Crystal record: NaAu2AlF6 (R-3)

NaAu2AlF6 was built from NaAg2AlF6 (R-3; itself a constructed crystal) by replacing Ag by Au.

Method
We optimised the atoms and lattice with plane-wave r2SCAN in our DFT code, keeping the symmetry. For comparison we relaxed it with the hybrid HSE06 (VASP) and PBEsol (our DFT code).

Computing times, on virtual CPUs of a shared AMD EPYC server
Method | k-points | One run
r2SCAN (our DFT code) | 5×5×5 | 26 s on 1 CPU
PBEsol (our DFT code) | 5×5×5 | 17 s on 1 CPU
MS-B86bl (VASP) | 5×5×5 | not given
r2SCAN+rVV10 (our DFT code) | 5×5×5 | 52 s on 1 CPU
r2SCAN0 (our DFT code) | 3×3×3 | 44 s on 1 CPU
HSE06 (VASP) | 3×3×3 | not given
One run is the wall time to compute the 10-atom cell from scratch, at fixed geometry with those k-points, plus any analysis of its bands, orbitals and charges, which differs between methods. Semilocal runs correct the energies, forces and stresses of r2SCAN0 (our DFT code) and HSE06 (VASP) for a coarse k-mesh, and a single run's time leaves them out.

A machine-learned potential finds that this structure, once disturbed, distorts and gains at least 100 meV per atom. The HSE06 k-mesh is coarse, which can put its gap about 0.05 eV off.

Structure
{"space_group": "R-3 (No. 148, hexagonal axes)", "abc_angstrom": [5.642, 5.642, 13.891], "angles": [90, 90, 120], "sites": [["F", "18f", 0.1097, 0.3766, 0.0913], ["Na", "3a", 0, 0, 0], ["Al", "3b", 0, 0, 0.5], ["Au", "6c", 0, 0, 0.2469]]}

Na has 6 F at 2.28 Å; Al has 6 F at 1.82 Å; Au has 3 F at 2.39 Å.

Properties
Property | r2SCAN | HSE06 | PBEsol
Band gap (eV) | 1.03 | 2.46 | 0.67
Formation energy (eV/atom) | −2.262 | −2.171 | −1.978
Volume per atom (Å³) | 12.76 | 13.29 | 12.89
Mean static permittivity | 9.6 | n/a | n/a
Harmonic-mean electron mass (m_e) | 0.541 | 0.531 | 0.621
Long-wavelength refractive index | 1.74 | n/a | n/a

In r2SCAN the gap is indirect; the valence edge is mainly Au d. r2SCAN0 typically makes a semiconductor's gap 0.7 eV too wide. The hybrid r2SCAN0 in our DFT code disagrees on the band gap, giving 3.46 eV.

Stability
At 0 K, r2SCAN finds it unstable, with imaginary vibration at the zone centre (down to 39i cm⁻¹).